Relaxed structures from a DFT study of interstitial C near the interface of SiO2 on 4H-SiC(1-100)

They can include metastable forms and reference structures, such as a clean host or a free molecule. Learned potentials proposed many of the starting structures, and made any amorphous part.

A periodic cell (C81H4O69Si112, charge -2), relaxed in r2SCAN:
266
Lattice="12.3112 0 0 0 10.0772 0 -0.1149 0.7693 25.09" pbc="T T T"
Si 4.469 5.295 0.201
Si 7.548 5.265 0.179
C 1.394 7.18 0.208
C 4.516 7.189 0.21
H 2.964 10.02 0.169
Si 10.642 5.157 0.307
Si 1.399 5.291 0.282
C 10.579 7.048 0.283
C 7.566 7.043 0.39
C 5.995 4.572 1.048
Si 6.016 2.702 1.121
Si 12.202 2.661 1.135
Si 2.95 2.79 1.111
C 9.076 4.551 1.125
C 12.211 4.551 1.147
Si 6.094 7.737 1.111
Si 9.03 7.728 1.133
Si 2.966 7.761 1.12
Si 12.147 7.758 1.105
Si 9.096 2.715 1.202
C 2.945 4.68 1.181
C 2.953 9.632 1.197
C 6.077 9.647 1.191
C 9.104 9.65 1.182
C 12.14 9.64 1.173
Si 1.404 0.197 2.017
Si 4.51 0.202 2.017
C 1.438 2.094 2.013
C 4.465 2.104 2.002
Si 7.579 0.193 2.081
Si 10.625 0.184 2.076
C 7.549 2.094 2.061
C 10.657 2.085 2.06
Si 6.021 5.238 2.86
Si 9.088 5.238 2.887
Si 12.185 5.211 2.918
Si 2.952 5.258 2.937
C 2.947 7.145 2.923
C 6.006 7.129 2.938
C 12.174 7.111 2.9
C 9.119 7.127 2.956
Si 1.421 2.716 3.794
Si 4.479 2.719 3.782
Si 7.559 2.721 3.807
Si 10.65 2.715 3.811
C 1.414 4.605 3.831
C 4.491 4.607 3.805
C 7.555 4.606 3.797
C 10.638 4.601 3.808
Si 7.564 7.736 3.806
Si 10.643 7.739 3.813
Si 1.403 7.753 3.792
Si 4.491 7.758 3.806
C 1.403 9.643 3.808
C 4.495 9.65 3.813
C 10.644 9.631 3.846
C 7.574 9.631 3.851
Si 2.952 0.193 4.681
Si 6.03 0.194 4.698
Si 9.108 0.189 4.716
Si 12.184 0.193 4.697
C 2.949 2.09 4.692
C 6.019 2.09 4.689
C 9.105 2.088 4.701
C 12.192 2.09 4.699
Si 1.411 5.234 5.598
Si 4.494 5.236 5.573
Si 7.565 5.237 5.57
Si 10.646 5.234 5.577
C 1.411 7.13 5.596
C 4.49 7.131 5.599
C 7.572 7.128 5.605
C 10.656 7.125 5.606
Si 6.026 2.714 6.449
Si 2.949 2.715 6.456
Si 9.109 2.715 6.46
Si 12.186 2.714 6.464
C 2.958 4.604 6.493
C 6.026 4.603 6.468
C 9.111 4.604 6.475
C 12.177 4.603 6.492
Si 2.958 7.749 6.477
Si 9.115 7.749 6.482
Si 12.185 7.749 6.485
Si 6.035 7.752 6.477
C 2.953 9.639 6.469
C 6.034 9.641 6.487
C 9.115 9.638 6.498
C 12.186 9.639 6.48
C 4.489 2.09 7.335
C 7.568 2.089 7.345
Si 1.415 10.269 7.342
Si 4.491 10.269 7.348
C 1.411 2.086 7.352
C 10.646 2.095 7.359
Si 7.576 10.271 7.366
Si 10.654 10.273 7.367
Si 6.031 5.236 8.233
Si 2.965 5.231 8.274
Si 9.117 5.239 8.25
Si 12.176 5.231 8.267
C 2.971 7.124 8.272
C 6.048 7.128 8.263
C 9.122 7.13 8.274
C 12.188 7.124 8.279
Si 1.405 2.706 9.118
Si 4.495 2.72 9.09
Si 7.57 2.715 9.107
Si 10.641 2.724 9.127
C 1.404 4.591 9.146
C 7.567 4.604 9.098
Si 1.427 7.744 9.136
C 1.415 9.634 9.115
C 4.497 9.625 9.132
C 4.518 4.611 9.18
C 10.639 4.616 9.2
Si 4.522 7.74 9.16
Si 10.652 7.748 9.176
Si 7.586 7.758 9.156
C 7.588 9.643 9.155
C 10.664 9.635 9.154
C 2.97 2.072 9.959
C 6.018 2.078 9.956
C 9.106 2.085 9.997
C 12.166 2.098 10.01
Si 2.951 10.259 9.98
Si 6.03 10.269 10.002
Si 9.139 10.279 10.037
Si 12.204 10.281 10.01
Si 7.571 5.245 10.843
Si 1.411 5.211 10.917
C 1.443 7.105 10.909
C 7.601 7.146 10.948
Si 4.552 5.219 11.001
Si 10.659 5.25 11.015
C 4.548 7.142 10.979
C 10.668 7.163 11.004
Si 2.95 2.646 11.729
Si 6.002 2.684 11.701
Si 9.132 2.685 11.765
Si 12.177 2.668 11.821
C 2.937 4.55 11.778
C 9.054 4.568 11.767
Si 2.961 7.733 11.805
Si -0.049 7.767 11.81
C 2.801 9.65 11.816
C 0.068 9.662 11.846
C 6.014 9.683 11.778
C 9.188 9.696 11.833
C 6.138 4.56 11.864
C 12.208 4.589 11.929
Si 6.091 7.81 11.863
Si 9.12 7.822 11.868
C 1.437 10.354 12.056
C 1.414 1.676 12.319
C 7.539 2.119 12.603
C 4.483 2.11 12.657
C 10.646 2.077 12.688
Si 4.439 10.299 12.688
Si 7.579 10.332 12.664
Si 10.775 10.293 12.804
O 8.645 4.956 13.143
O 3.112 6.946 13.255
O 12.245 7.067 13.297
Si 7.108 4.456 13.535
Si 2.938 5.331 13.464
O 6.352 7.506 13.492
O 8.943 7.57 13.498
Si 0.044 5.466 13.622
H 10.64 2.509 13.696
O 7.275 2.836 13.857
H 4.529 9.784 14.064
O 1.518 5.127 14.199
O 7.57 9.736 14.181
Si 4.092 2.864 14.3
O 4.081 4.518 14.275
Si 7.645 8.108 14.349
Si 1.311 1.46 14.433
O 10.885 9.759 14.353
O 2.009 10 14.601
O 2.574 2.467 14.661
O 6.596 5.073 14.898
O 11.366 5.142 14.854
O 4.95 2.384 15.564
O 2.991 7.799 15.914
O 7.734 7.846 15.933
Si 1.95 9.06 15.925
Si 11.299 9.382 15.898
O 0.397 8.568 16.013
Si 11.485 4.702 16.416
O 11.1 3.129 16.456
Si 6.33 5.254 16.488
O 10.112 8.528 16.548
O 5.354 6.548 16.559
O 11.481 0.602 16.835
Si 4.537 2.955 17.035
O 3.172 3.829 17.027
O 0.675 4.89 17.037
O 7.82 5.256 17.046
Si 4.242 7.635 16.976
O 4.845 9.16 17.144
Si 8.651 8.339 17.229
O 2.407 10.036 17.15
O 5.687 4.031 17.346
O 10.437 5.504 17.322
Si 11.809 2.041 17.424
O 1.084 2.376 17.531
Si 1.729 3.856 17.735
O 8.047 9.685 17.908
Si 3.836 10.205 17.931
O 4.386 1.654 17.977
Si 9.003 5.55 18.079
O 3.612 7.233 18.402
O 8.772 7.153 18.36
O 11.254 2.249 18.913
O 8.966 4.403 19.224
O 1.991 4.2 19.288
O 3.627 9.689 19.436
O 9.91 9.84 19.546
Si 8.298 10.2 19.477
O 8.125 1.784 19.698
Si 3.852 8.094 19.789
O 0.054 8.404 19.967
Si 8.695 3.211 20.344
O 5.338 7.893 20.252
O 7.31 9.362 20.416
Si 11.461 2.221 20.521
Si 11.133 9.37 20.507
O 2.589 7.642 20.695
Si 1.379 4.403 20.776
O 0.685 5.871 20.808
Si 1.004 7.465 20.937
O 11.807 0.707 20.983
O 0.311 3.219 21.016
O 10.069 2.781 21.096
O 6.982 6.437 21.243
Si 6.639 8.081 21.394
O 7.851 3.98 21.506
O 10.44 8.475 21.6
O 2.546 4.203 21.907
Si 7.867 5.482 22.193
O 9.363 6.168 22.28
O 0.69 7.924 22.457
O 7.965 8.346 22.503
Si 9.442 7.778 22.638
O 5.502 8.257 22.618
O 2.922 9.001 23.179
Si 2.733 4.532 23.48
Si 1.379 8.798 23.617
Si 4.479 8.885 23.641
O 7.364 5.385 23.746
O 0.689 10.293 23.676
O 4.91 10.475 23.748
O 4.059 5.444 23.777
O 7.573 0.861 23.873
O 10.411 0.861 23.861
O 1.411 5.41 23.872
H 10.631 5.45 24.013
O 10.317 8.167 23.977
Si 11.895 1.033 24.541
Si 6.104 1.084 24.575
Si 8.99 1.182 24.601
O 2.806 3.274 24.552
O 12.135 2.654 24.75
O 5.885 2.7 24.753
O 9.006 2.809 24.808

A periodic cell (C81H4O69Si112, charge -3, net moment 1 μB), relaxed in r2SCAN:
266
Lattice="12.3112 0 0 0 10.0772 0 -0.1149 0.7693 25.09" pbc="T T T"
Si 4.463 5.294 0.205
Si 7.542 5.265 0.18
C 1.386 7.179 0.208
C 4.509 7.187 0.21
H 2.957 10.018 0.168
Si 10.634 5.156 0.31
Si 1.392 5.29 0.286
C 10.571 7.047 0.284
C 7.559 7.043 0.385
C 5.989 4.57 1.046
Si 6.009 2.699 1.124
Si 12.194 2.659 1.139
Si 2.942 2.788 1.115
C 9.068 4.549 1.124
C 12.203 4.549 1.146
Si 6.089 7.734 1.115
Si 9.022 7.725 1.136
Si 2.959 7.759 1.125
Si 12.139 7.756 1.109
Si 9.088 2.712 1.206
C 2.938 4.678 1.18
C 2.947 9.63 1.196
C 6.071 9.645 1.189
C 9.097 9.647 1.181
C 12.132 9.638 1.172
Si 1.397 0.194 2.021
Si 4.504 0.199 2.021
C 1.431 2.091 2.012
C 4.458 2.102 2.001
Si 7.572 0.19 2.085
Si 10.617 0.181 2.079
C 7.542 2.091 2.062
C 10.649 2.083 2.059
Si 6.014 5.235 2.864
Si 9.081 5.235 2.891
Si 12.178 5.208 2.922
Si 2.945 5.255 2.941
C 2.94 7.142 2.922
C 6 7.126 2.935
C 12.167 7.108 2.899
C 9.111 7.125 2.954
Si 1.413 2.712 3.799
Si 4.472 2.715 3.788
Si 7.551 2.717 3.813
Si 10.642 2.711 3.816
C 1.407 4.601 3.83
C 4.484 4.603 3.804
C 7.547 4.603 3.797
C 10.63 4.597 3.807
Si 1.396 7.75 3.797
Si 7.557 7.733 3.811
Si 10.635 7.736 3.817
Si 4.485 7.755 3.81
C 1.396 9.64 3.805
C 4.489 9.646 3.809
C 7.567 9.629 3.849
C 10.636 9.628 3.843
Si 2.947 0.189 4.684
Si 6.022 0.19 4.705
Si 9.101 0.185 4.722
Si 12.175 0.189 4.701
C 2.942 2.086 4.691
C 6.011 2.087 4.69
C 9.098 2.085 4.702
C 12.184 2.086 4.697
Si 1.404 5.23 5.604
Si 4.486 5.232 5.578
Si 7.557 5.234 5.576
Si 10.638 5.23 5.582
C 1.404 7.125 5.594
C 4.483 7.127 5.596
C 7.564 7.124 5.603
C 10.648 7.121 5.604
Si 2.94 2.707 6.463
Si 6.016 2.709 6.458
Si 9.103 2.71 6.469
Si 12.18 2.707 6.471
C 2.95 4.598 6.49
C 6.018 4.599 6.468
C 9.104 4.601 6.475
C 12.17 4.596 6.489
Si 2.952 7.746 6.483
Si 9.107 7.748 6.487
Si 12.177 7.747 6.49
Si 6.027 7.75 6.482
C 2.95 9.635 6.459
C 6.026 9.639 6.484
C 9.108 9.636 6.495
C 12.176 9.635 6.471
C 4.48 2.086 7.338
C 7.56 2.084 7.347
Si 1.408 10.253 7.342
C 1.404 2.077 7.352
C 10.64 2.091 7.36
Si 4.479 10.262 7.364
Si 7.569 10.264 7.371
Si 10.651 10.266 7.381
Si 6.021 5.234 8.238
Si 2.96 5.226 8.277
Si 9.111 5.237 8.255
Si 12.167 5.227 8.27
C 2.969 7.112 8.268
C 6.039 7.127 8.263
C 9.116 7.128 8.273
C 12.176 7.113 8.274
Si 1.397 2.697 9.129
Si 4.478 2.709 9.102
Si 7.561 2.708 9.115
Si 10.644 2.713 9.138
C 1.396 4.588 9.142
C 7.559 4.599 9.097
Si 1.42 7.735 9.129
C 1.409 9.594 9.074
C 4.471 9.633 9.132
C 4.512 4.603 9.178
C 10.63 4.608 9.197
Si 4.51 7.755 9.163
Si 7.578 7.757 9.156
Si 10.649 7.765 9.175
C 7.58 9.641 9.156
C 10.675 9.645 9.151
C 2.954 2.07 9.969
C 6.008 2.072 9.96
C 9.101 2.081 9.997
C 12.166 2.098 10.019
Si 2.867 10.252 10.042
Si 6.007 10.26 9.998
Si 9.148 10.272 10.03
Si -0.032 10.275 10.069
Si 7.563 5.24 10.843
Si 1.403 5.22 10.913
C 1.436 7.108 10.905
C 7.594 7.141 10.947
Si 4.545 5.221 10.997
Si 10.649 5.252 11.008
C 4.546 7.136 10.976
C 10.655 7.156 10.997
Si 2.915 2.657 11.731
Si 5.983 2.674 11.707
Si 9.131 2.675 11.765
Si 12.189 2.678 11.819
C 2.934 4.559 11.768
C 9.047 4.561 11.764
Si 2.962 7.745 11.806
Si 12.245 7.78 11.803
C 0.01 9.637 11.837
C 2.832 9.621 11.814
C 6.009 9.679 11.78
C 9.174 9.692 11.83
C 1.414 10.393 11.815
C 6.128 4.553 11.864
C 12.193 4.598 11.92
Si 6.082 7.809 11.858
Si 9.117 7.821 11.858
C 1.4 1.716 12.423
C 7.53 2.114 12.599
C 4.458 2.104 12.664
C 10.649 2.068 12.682
Si 4.422 10.277 12.689
Si 7.571 10.328 12.652
Si 10.779 10.273 12.785
O 8.637 4.957 13.141
O 3.099 6.937 13.257
O 12.243 7.066 13.294
Si 2.926 5.326 13.45
Si 7.101 4.45 13.523
O 6.354 7.503 13.493
O 8.948 7.57 13.495
Si 0.038 5.469 13.603
H 10.63 2.494 13.694
O 7.278 2.834 13.857
H 4.557 9.82 14.089
O 1.506 5.099 14.186
O 7.571 9.737 14.177
Si 1.437 1.429 14.28
Si 4.095 2.858 14.309
O 4.055 4.51 14.279
Si 7.649 8.112 14.335
O 10.895 9.808 14.374
O 1.979 9.952 14.533
O 2.614 2.42 14.799
O 6.583 5.065 14.891
O 11.371 5.154 14.856
O 5.004 2.429 15.563
O 3.005 7.797 15.903
O 7.751 7.852 15.926
Si 1.958 9.054 15.886
Si 11.319 9.393 15.892
O 0.409 8.56 16.012
O 11.159 3.125 16.436
Si 11.517 4.707 16.406
Si 6.35 5.254 16.479
O 5.375 6.549 16.568
O 10.13 8.554 16.564
O 11.546 0.606 16.839
Si 4.57 2.973 17.033
O 0.705 4.901 17.035
O 7.853 5.26 17.01
Si 4.255 7.635 16.963
O 3.213 3.861 17.059
O 4.86 9.158 17.136
O 2.432 10.058 17.085
Si 8.662 8.346 17.217
O 10.467 5.487 17.336
Si 11.852 2.047 17.425
O 5.723 4.043 17.37
O 1.121 2.391 17.564
Si 1.761 3.875 17.742
O 8.046 9.684 17.907
Si 3.845 10.215 17.893
O 4.408 1.658 17.958
Si 9.02 5.552 18.06
O 8.787 7.153 18.346
O 3.616 7.237 18.39
O 11.259 2.26 18.901
O 8.957 4.409 19.212
O 2.006 4.229 19.297
O 3.607 9.7 19.398
O 9.905 9.855 19.547
Si 8.292 10.206 19.471
O 8.117 1.791 19.692
Si 3.843 8.111 19.768
O 0.043 8.414 19.967
Si 8.689 3.221 20.332
O 5.325 7.919 20.251
O 7.305 9.373 20.415
Si 11.46 2.233 20.508
Si 11.127 9.383 20.507
O 2.58 7.662 20.678
Si 1.379 4.417 20.777
O 0.681 5.883 20.812
Si 0.999 7.478 20.934
O 11.806 0.721 20.976
O 0.308 3.232 21.006
O 10.066 2.791 21.081
O 6.969 6.447 21.237
Si 6.628 8.091 21.392
O 7.847 3.99 21.495
O 10.433 8.494 21.604
O 2.541 4.208 21.911
Si 7.859 5.492 22.186
O 9.356 6.18 22.265
O 0.686 7.933 22.454
O 7.958 8.353 22.498
Si 9.435 7.787 22.637
O 5.495 8.258 22.619
O 2.917 9.003 23.178
Si 2.726 4.535 23.486
Si 1.374 8.8 23.622
Si 4.473 8.884 23.646
O 7.361 5.391 23.739
O 0.682 10.295 23.675
O 4.906 10.475 23.745
O 4.053 5.446 23.778
O 7.566 0.862 23.872
O 10.403 0.861 23.86
O 1.403 5.413 23.873
H 10.619 5.454 24.014
O 10.311 8.165 23.976
Si 11.887 1.032 24.545
Si 6.099 1.082 24.578
Si 8.983 1.181 24.604
O 2.799 3.274 24.552
O 12.127 2.653 24.749
O 5.88 2.699 24.753
O 8.998 2.808 24.808

A periodic cell (C81H4O69Si112, charge +2), relaxed in HSE06:
266
Lattice="12.3112 0 0 0 10.0772 0 -0.1149 0.7693 25.09" pbc="T T T"
Si 7.609 5.157 0.188
Si 4.508 5.274 0.173
C 7.749 7.062 0.19
C 1.466 7.169 0.238
C 4.585 7.185 0.155
H 3.01 10.016 0.168
Si 1.458 5.279 0.306
Si 10.726 5.133 0.36
C 10.724 7.026 0.38
C 6.054 4.57 1.049
Si 6.146 7.763 1.041
Si 6.071 2.685 1.132
Si 3.004 2.776 1.113
C 9.128 4.53 1.138
Si 3.033 7.751 1.121
Si 12.27 2.636 1.151
Si 9.157 2.686 1.226
C 12.28 4.522 1.175
C 3.012 4.668 1.181
Si 9.189 7.747 1.196
Si 12.26 7.747 1.185
C 3.017 9.619 1.193
C 6.142 9.646 1.157
C 9.162 9.643 1.182
C 12.207 9.625 1.194
Si 1.472 0.184 2.027
Si 4.568 0.194 2.008
C 1.505 2.076 2.023
C 4.525 2.093 1.999
Si 7.635 0.181 2.083
Si 10.693 0.175 2.085
C 7.603 2.076 2.067
C 10.716 2.068 2.068
C 6.12 7.108 2.845
Si 3.016 5.242 2.937
Si 6.081 5.209 2.862
Si 9.148 5.202 2.91
Si 12.254 5.189 2.939
C 3.024 7.129 2.914
C 9.173 7.097 2.949
C 12.256 7.089 2.946
Si 1.483 2.697 3.796
Si 4.539 2.702 3.781
Si 7.614 2.698 3.816
Si 10.708 2.694 3.819
C 1.482 4.586 3.835
C 4.555 4.592 3.798
C 7.608 4.585 3.799
C 10.695 4.58 3.811
Si 1.483 7.737 3.808
Si 4.575 7.743 3.763
Si 7.628 7.726 3.801
Si 10.712 7.721 3.822
C 1.468 9.625 3.81
C 4.565 9.631 3.793
C 7.63 9.613 3.845
C 10.697 9.61 3.845
Si 3.018 0.176 4.667
Si 6.086 0.179 4.694
Si 9.164 0.173 4.715
Si 12.242 0.175 4.689
C 3.013 2.071 4.686
C 6.074 2.072 4.689
C 9.161 2.069 4.703
C 12.25 2.071 4.695
Si 1.467 5.217 5.596
Si 4.551 5.219 5.563
Si 7.614 5.218 5.571
Si 10.693 5.215 5.577
C 1.473 7.111 5.598
C 4.562 7.114 5.56
C 7.622 7.109 5.589
C 10.7 7.105 5.601
Si 3.004 2.699 6.443
Si 6.077 2.698 6.446
Si 9.156 2.698 6.46
Si 12.235 2.698 6.453
C 3.014 4.587 6.482
C 6.075 4.585 6.463
C 9.159 4.587 6.472
C 12.226 4.585 6.482
Si 3.024 7.731 6.45
Si 6.088 7.736 6.462
Si 9.16 7.732 6.474
Si 12.234 7.731 6.468
C 3.012 9.62 6.452
C 6.084 9.624 6.481
C 9.162 9.62 6.496
C 12.233 9.62 6.468
C 1.461 2.067 7.338
C 4.536 2.072 7.331
C 7.615 2.072 7.344
Si 1.466 10.252 7.301
Si 4.54 10.255 7.33
Si 10.702 10.258 7.349
C 10.698 2.077 7.357
Si 7.622 10.257 7.357
Si 6.074 5.22 8.221
Si 9.154 5.223 8.24
Si 12.211 5.214 8.249
C 3.022 7.107 8.248
C 6.09 7.112 8.249
Si 3.011 5.215 8.253
C 9.157 7.113 8.265
C 12.222 7.106 8.261
Si 1.444 2.699 9.087
Si 4.542 2.711 9.072
Si 7.609 2.704 9.097
Si 10.675 2.713 9.116
C 1.442 4.574 9.123
C 7.605 4.59 9.092
Si 1.466 7.718 9.091
Si 4.565 7.717 9.138
Si 7.622 7.741 9.144
C 1.454 9.616 9.08
C 4.535 9.605 9.126
C 7.624 9.628 9.146
C 10.7 9.615 9.148
C 4.556 4.596 9.17
C 10.676 4.6 9.192
Si 10.684 7.724 9.158
C 2.999 2.054 9.948
Si 2.982 10.256 9.906
Si 12.244 10.278 9.932
C 6.05 2.064 9.952
C 9.145 2.073 9.994
C 12.217 2.083 10.007
Si 6.069 10.26 9.982
Si 9.168 10.268 10.019
Si 7.6 5.232 10.832
Si 1.433 5.189 10.88
C 1.47 7.075 10.863
C 7.626 7.134 10.94
Si 4.592 5.207 10.976
Si 10.672 5.234 10.996
C 4.581 7.126 10.959
C 10.687 7.144 10.989
Si 3 2.663 11.681
Si 6.039 2.684 11.686
Si 2.983 7.682 11.749
Si 9.152 2.679 11.756
Si 12.184 2.679 11.789
C 2.96 4.54 11.754
C 9.074 4.561 11.777
Si -0.022 7.712 11.76
C 0.12 9.619 11.819
C 2.778 9.618 11.79
C 6.034 9.675 11.764
C 9.207 9.683 11.812
C 6.16 4.551 11.854
C 12.233 4.578 11.91
Si 6.119 7.794 11.852
Si 9.137 7.805 11.861
C 1.438 10.232 12.012
C 1.435 1.642 12.37
C 7.56 2.12 12.606
Si 4.47 10.297 12.626
Si 7.602 10.335 12.649
C 4.488 2.111 12.669
C 10.685 2.057 12.676
Si 10.771 10.275 12.75
O 8.663 4.947 13.132
O 3.11 6.938 13.217
O -0.017 7.06 13.264
Si 2.937 5.331 13.429
Si 7.127 4.452 13.525
O 6.367 7.518 13.482
O 8.953 7.579 13.494
Si 0.059 5.463 13.605
H 10.661 2.482 13.69
O 7.286 2.83 13.84
H 4.386 9.763 14.006
Si 1.801 1.329 14.083
O 1.53 5.087 14.165
O 7.585 9.749 14.161
Si 4.154 2.906 14.314
O 4.061 4.527 14.273
Si 7.656 8.125 14.337
O 10.963 9.734 14.283
O 1.732 9.943 14.602
O 2.586 2.465 14.784
O 11.394 5.152 14.844
O 6.546 5.053 14.869
O 4.937 2.399 15.596
O 2.927 7.825 15.801
O 7.72 7.898 15.926
Si 11.266 9.434 15.869
Si 1.823 8.992 15.979
O 0.289 8.492 16.074
Si 11.498 4.767 16.424
O 11.723 0.744 16.535
O 11.129 3.194 16.496
Si 6.292 5.258 16.459
O 5.271 6.527 16.544
O 9.999 8.837 16.62
Si 4.146 7.612 16.901
O 0.686 4.965 17.043
O 7.787 5.337 16.977
Si 4.526 2.969 17.082
O 3.175 3.857 17.101
O 4.76 9.118 17.136
O 2.352 10.058 17.069
O 10.417 5.573 17.286
Si 8.553 8.431 17.254
Si 11.838 2.072 17.419
O 5.695 4.034 17.352
O 1.078 2.468 17.621
Si 1.722 3.948 17.796
Si 3.772 10.197 17.89
O 4.356 1.625 17.966
Si 8.969 5.602 18.013
O 7.798 9.685 17.981
O 3.338 7.219 18.242
O 8.741 7.202 18.326
O 11.184 2.003 18.867
O 8.882 4.409 19.115
O 1.936 4.334 19.34
O 3.472 9.654 19.373
Si 8.035 10.231 19.531
Si 3.438 8.042 19.645
O 9.604 9.812 19.648
O 7.91 1.816 19.782
O 4.89 7.663 20.205
Si 8.597 3.279 20.287
O 11.724 8.179 20.327
Si 11.356 2.142 20.48
O 2.112 7.689 20.454
O 7.023 9.331 20.481
Si 1.276 4.347 20.823
Si 10.696 9.379 20.759
O 0.272 3.085 20.914
O 9.987 2.828 20.975
O 0.466 5.751 20.97
Si 0.643 7.362 21.044
O 11.558 0.647 21.067
Si 6.164 8.066 21.115
O 7.017 6.701 21.281
O 7.849 4.187 21.431
O 2.461 4.151 21.933
O 9.706 8.949 21.949
Si 7.852 5.638 22.187
O 9.291 6.403 22.393
O 0.625 7.873 22.561
O 5.502 8.361 22.551
Si 9.399 7.879 23.085
O 2.919 8.956 23.121
Si 2.735 4.503 23.489
Si 1.386 8.778 23.644
Si 4.455 8.93 23.619
O 7.327 5.445 23.718
O 0.736 10.283 23.688
O 4.931 10.497 23.748
O 4.078 5.416 23.758
O 7.617 0.889 23.863
O 10.461 0.86 23.898
O 1.441 5.404 23.901
O 8.017 8.224 23.914
H 10.668 5.48 24.044
O 10.662 8.12 24.072
Si 11.952 1.02 24.563
Si 6.144 1.115 24.552
Si 9.038 1.197 24.604
O 2.842 3.256 24.562
O 5.935 2.721 24.748
O 12.191 2.636 24.769
O 9.048 2.816 24.819
